Relaxed surfaces of V3Rh2B4 (Immm)

Miller indices refer to the conventional cell with roughly a = 3.0 Å, b = 19.4 Å, c = 3.0 Å. A slab's termination, or an adsorbate's site, needn't be the most stable one. Unless it was free, the lattice is the bulk crystal's, which may come from another functional.

A (010) slab (4 B, 2 Rh and 3 V atoms), relaxed in RPBE:
9
Lattice="2.9705 0 0 0 3.055 0 0 0 22.6457" pbc="T T F"
Rh 0 0 7.317
V 1.485 1.527 8.82
B 0 0 9.538
B 1.485 0 10.444
V 0 1.527 11.323
B 1.485 0 12.202
B 0 0 13.108
V 1.485 1.527 13.826
Rh 0 0 15.329

A (010) slab with O added as an adsorbate (16 B, 1 O, 8 Rh and 12 V atoms), relaxed in RPBE with the first 20 atoms held:
37
Lattice="0 6.11 0 -5.941 -3.055 0 0 0 22.6457" pbc="T T F"
Rh -2.97 0 6.067
Rh 0 0 6.067
Rh -2.97 3.055 6.067
Rh 0 3.055 6.067
V -4.456 -1.527 7.57
V -4.456 1.527 7.57
V -1.485 1.527 7.57
V -1.485 4.582 7.57
B -2.97 0 8.288
B 0 0 8.288
B -2.97 3.055 8.288
B 0 3.055 8.288
B -4.456 0 9.194
B -1.485 0 9.194
B -4.456 3.055 9.194
B -1.485 3.055 9.194
V -2.97 -1.527 10.073
V -2.97 1.527 10.073
V 0 1.527 10.073
V 0 4.582 10.073
B -4.456 -0.004 10.949
B -4.456 3.059 10.949
B -1.486 -0.02 10.953
B -1.486 3.075 10.953
B -2.97 0.003 11.857
B -2.97 3.052 11.857
B -0.003 3.063 11.863
B -0.003 6.102 11.863
V -1.469 1.527 12.518
V -4.455 -1.527 12.576
V -4.47 1.527 12.553
V -1.52 4.583 12.685
Rh -5.905 -3.002 14.067
Rh -5.904 -0.053 14.067
Rh -2.924 0.192 14.108
Rh -2.925 2.863 14.109
O -1.86 4.582 14.589

A (010) slab with O added as an adsorbate (16 B, 1 O, 8 Rh and 12 V atoms), relaxed in RPBE with the first 20 atoms held:
37
Lattice="0 6.11 0 -5.941 -3.055 0 0 0 22.6457" pbc="T T F"
Rh -2.97 0 6.067
Rh 0 0 6.067
Rh -2.97 3.055 6.067
Rh 0 3.055 6.067
V -4.456 -1.527 7.57
V -4.456 1.527 7.57
V -1.485 1.527 7.57
V -1.485 4.582 7.57
B -2.97 0 8.288
B 0 0 8.288
B -2.97 3.055 8.288
B 0 3.055 8.288
B -4.456 0 9.194
B -1.485 0 9.194
B -4.456 3.055 9.194
B -1.485 3.055 9.194
V -2.97 -1.527 10.073
V -2.97 1.527 10.073
V 0 1.527 10.073
V 0 4.582 10.073
B -1.485 0 10.949
B -1.485 3.055 10.949
B -4.456 -0.018 10.952
B -4.456 3.073 10.952
B -5.939 -3.054 11.86
B -5.939 -0.001 11.86
B -2.972 -0.001 11.86
B -2.972 3.056 11.86
V -4.456 1.527 12.524
V -1.479 1.527 12.568
V -1.491 4.582 12.568
V -4.456 -1.527 12.674
Rh -5.939 0.081 14.07
Rh -2.972 0.081 14.07
Rh -5.939 2.974 14.07
Rh -2.972 2.974 14.07
O -4.456 -1.527 14.61

A (010) slab with O added as an adsorbate (16 B, 1 O, 8 Rh and 12 V atoms), relaxed in RPBE with the first 20 atoms held:
37
Lattice="0 6.11 0 -5.941 -3.055 0 0 0 22.6457" pbc="T T F"
Rh -2.97 0 6.067
Rh 0 0 6.067
Rh -2.97 3.055 6.067
Rh 0 3.055 6.067
V -4.456 -1.527 7.57
V -4.456 1.527 7.57
V -1.485 1.527 7.57
V -1.485 4.582 7.57
B -2.97 0 8.288
B 0 0 8.288
B -2.97 3.055 8.288
B 0 3.055 8.288
B -4.456 0 9.194
B -1.485 0 9.194
B -4.456 3.055 9.194
B -1.485 3.055 9.194
V -2.97 -1.527 10.073
V -2.97 1.527 10.073
V 0 1.527 10.073
V 0 4.582 10.073
B -1.485 3.055 10.934
B -4.456 0 10.953
B -1.485 0 10.957
B -4.455 3.055 10.953
B -5.94 0 11.851
B -2.979 0 11.873
B -5.933 3.055 11.873
B -2.972 3.055 11.851
V -1.485 1.551 12.54
V -1.485 4.558 12.54
V -4.456 -1.527 12.609
V -4.456 1.527 12.609
Rh -5.932 0 14.079
Rh -2.834 0 14.145
Rh -0.136 0 14.145
Rh -2.98 3.055 14.079
O -1.485 0 15.585

A (010) slab with CO added as an adsorbate (16 B, 1 C, 1 O, 8 Rh and 12 V atoms), relaxed in RPBE with the first 20 atoms held:
38
Lattice="0 6.11 0 -5.941 -3.055 0 0 0 22.6457" pbc="T T F"
Rh -2.97 0 6.067
Rh 0 0 6.067
Rh -2.97 3.055 6.067
Rh 0 3.055 6.067
V -4.456 -1.527 7.57
V -4.456 1.527 7.57
V -1.485 1.527 7.57
V -1.485 4.582 7.57
B -2.97 0 8.288
B 0 0 8.288
B -2.97 3.055 8.288
B 0 3.055 8.288
B -4.456 0 9.194
B -1.485 0 9.194
B -4.456 3.055 9.194
B -1.485 3.055 9.194
V -2.97 -1.527 10.073
V -2.97 1.527 10.073
V 0 1.527 10.073
V 0 4.582 10.073
B -1.482 0 10.949
B -4.459 3.055 10.949
B -4.453 0 10.952
B -1.488 3.055 10.952
B -2.968 0 11.858
B 0 0 11.86
B -2.973 3.055 11.858
B 0 3.055 11.861
V -4.454 -1.532 12.574
V -4.455 1.533 12.574
V -1.486 1.523 12.574
V -1.486 4.588 12.574
Rh -2.978 0 14.077
Rh 0 0 14.084
Rh -2.963 3.055 14.077
Rh 0 3.056 14.194
C 0 3.069 16.074
O 0 3.076 17.237

A (010) slab with CO added as an adsorbate (16 B, 1 C, 1 O, 8 Rh and 12 V atoms), relaxed in RPBE with the first 20 atoms held:
38
Lattice="0 6.11 0 -5.941 -3.055 0 0 0 22.6457" pbc="T T F"
Rh -2.97 0 6.067
Rh 0 0 6.067
Rh -2.97 3.055 6.067
Rh 0 3.055 6.067
V -4.456 -1.527 7.57
V -4.456 1.527 7.57
V -1.485 1.527 7.57
V -1.485 4.582 7.57
B -2.97 0 8.288
B 0 0 8.288
B -2.97 3.055 8.288
B 0 3.055 8.288
B -4.456 0 9.194
B -1.485 0 9.194
B -4.456 3.055 9.194
B -1.485 3.055 9.194
V -2.97 -1.527 10.073
V -2.97 1.527 10.073
V 0 1.527 10.073
V 0 4.582 10.073
B -4.453 -0.005 10.952
B -1.488 0.005 10.952
B -1.488 3.05 10.952
B -4.453 3.06 10.952
B 0 0.017 11.847
B 0 3.038 11.847
B -2.97 0 11.868
B -2.97 3.055 11.868
V -4.478 -1.527 12.592
V -4.465 1.527 12.559
V -1.463 1.527 12.592
V -1.476 4.582 12.559
Rh -2.97 0 14.077
Rh -2.97 3.055 14.077
Rh 0 3.216 14.177
Rh 0 5.948 14.177
C 0 4.582 15.74
O 0 4.582 16.919
